Relaxed structures from a DFT study of PH3 adsorbed on a free monolayer of MoS2

They can include metastable forms and reference structures, such as a clean host or a free molecule. Learned potentials proposed many of the starting structures, and made any amorphous part.

A slab (H3Mo16PS32), relaxed in r2SCAN+rVV10 with the first atom held:
52
Lattice="12.6927 0 0 -6.3464 10.9922 0 0 0 20" pbc="T T F"
S 1.587 0.916 5
S 4.761 0.917 5
S 7.934 0.916 5.002
S 11.106 0.917 5
S -0.001 3.664 4.999
S 3.175 3.664 4.999
S 6.348 3.665 5.002
S 9.52 3.665 5.002
S -1.586 6.413 5.002
S 1.587 6.414 5
S 4.761 6.413 5.002
S 7.933 6.412 5.002
S -3.173 9.16 5.001
S 0.001 9.161 5
S 3.173 9.161 5
S 6.347 9.16 5.001
Mo 0.001 1.833 6.555
Mo 3.174 1.833 6.555
Mo 6.347 1.832 6.557
Mo 9.52 1.832 6.557
Mo -1.586 4.58 6.557
Mo 1.587 4.579 6.552
Mo 4.76 4.581 6.557
Mo 7.934 4.581 6.558
Mo -3.173 7.329 6.557
Mo 0 7.33 6.556
Mo 3.175 7.33 6.556
Mo 6.347 7.329 6.557
Mo -4.759 10.076 6.556
Mo -1.586 10.077 6.555
Mo 1.588 10.076 6.557
Mo 4.76 10.077 6.555
S 1.587 0.917 8.11
S 4.76 0.916 8.111
S 7.934 0.916 8.113
S 11.107 0.916 8.111
S 0.002 3.665 8.111
S 3.173 3.665 8.111
S 6.346 3.664 8.113
S 9.521 3.664 8.113
S -1.586 6.413 8.113
S 1.588 6.41 8.105
S 4.759 6.413 8.113
S 7.934 6.413 8.113
S -3.172 9.162 8.111
S -0.001 9.162 8.111
S 3.176 9.162 8.112
S 6.346 9.162 8.112
H 0.065 7.135 10.951
P 1.356 7.546 11.373
H 1.832 6.213 11.473
H 0.98 7.604 12.742

A slab (H3Mo16PS32), relaxed in r2SCAN+rVV10 with the first atom held:
52
Lattice="12.6927 0 0 -6.3464 10.9922 0 0 0 20" pbc="T T F"
S 1.587 0.916 5
S 4.759 0.916 5.001
S 7.933 0.915 5.001
S 11.104 0.915 5
S 0 3.665 5
S 3.173 3.663 5.001
S 6.346 3.664 5.001
S 9.519 3.664 5.002
S -1.587 6.412 5.002
S 1.586 6.412 5.002
S 4.759 6.412 5.002
S 7.933 6.411 5.002
S -3.173 9.159 5
S 0 9.16 5.002
S 3.173 9.16 5.002
S 6.345 9.159 5
Mo -0.002 1.832 6.554
Mo 3.174 1.832 6.558
Mo 6.346 1.832 6.556
Mo 9.519 1.832 6.557
Mo -1.587 4.58 6.557
Mo 1.587 4.579 6.556
Mo 4.759 4.579 6.556
Mo 7.933 4.58 6.557
Mo -3.174 7.327 6.557
Mo 0 7.327 6.557
Mo 3.173 7.328 6.557
Mo 6.346 7.327 6.557
Mo -4.76 10.075 6.554
Mo -1.587 10.076 6.556
Mo 1.586 10.076 6.557
Mo 4.76 10.076 6.556
S 1.583 0.915 8.106
S 4.76 0.916 8.112
S 7.932 0.916 8.112
S 11.106 0.916 8.112
S 0 3.663 8.112
S 3.173 3.664 8.113
S 6.345 3.663 8.112
S 9.519 3.664 8.112
S -1.587 6.412 8.112
S 1.586 6.411 8.112
S 4.759 6.411 8.112
S 7.932 6.412 8.112
S -3.174 9.16 8.112
S -0.001 9.16 8.112
S 3.173 9.16 8.112
S 6.347 9.16 8.112
H -3.572 10.935 11.064
P 2.671 1.327 11.358
H 1.258 1.277 11.468
H 2.871 1.131 12.751

A slab (H3Mo16PS32), relaxed in r2SCAN+rVV10 with the first atom held:
52
Lattice="12.6927 0 0 -6.3464 10.9922 0 0 0 20" pbc="T T F"
S 1.587 0.916 5
S 4.759 0.916 5.001
S 7.932 0.916 5.001
S 11.104 0.915 5
S -0.001 3.665 5
S 3.173 3.663 5.001
S 6.346 3.664 5.001
S 9.518 3.664 5.001
S -1.587 6.412 5.001
S 1.586 6.412 5.001
S 4.759 6.412 5.001
S 7.932 6.412 5.001
S -3.173 9.159 5
S -0.001 9.16 5.001
S 3.172 9.16 5.001
S 6.345 9.159 5
Mo -0.002 1.832 6.554
Mo 3.174 1.832 6.558
Mo 6.345 1.832 6.556
Mo 9.519 1.832 6.556
Mo -1.588 4.58 6.556
Mo 1.586 4.579 6.556
Mo 4.759 4.58 6.556
Mo 7.932 4.58 6.557
Mo -3.174 7.328 6.557
Mo -0.001 7.328 6.557
Mo 3.173 7.328 6.557
Mo 6.346 7.328 6.556
Mo -4.761 10.074 6.554
Mo -1.588 10.077 6.556
Mo 1.586 10.076 6.557
Mo 4.759 10.076 6.556
S 1.584 0.914 8.106
S 4.76 0.916 8.113
S 7.932 0.916 8.112
S 11.106 0.916 8.111
S -0.001 3.663 8.111
S 3.173 3.665 8.112
S 6.345 3.663 8.112
S 9.519 3.664 8.112
S -1.587 6.412 8.112
S 1.586 6.411 8.112
S 4.759 6.412 8.112
S 7.932 6.412 8.112
S -3.174 9.161 8.112
S -0.001 9.16 8.112
S 3.173 9.16 8.112
S 6.346 9.16 8.111
H 1.358 2.516 11.031
P 2.468 1.695 11.36
H 1.665 0.534 11.505
H 2.4 2.015 12.743
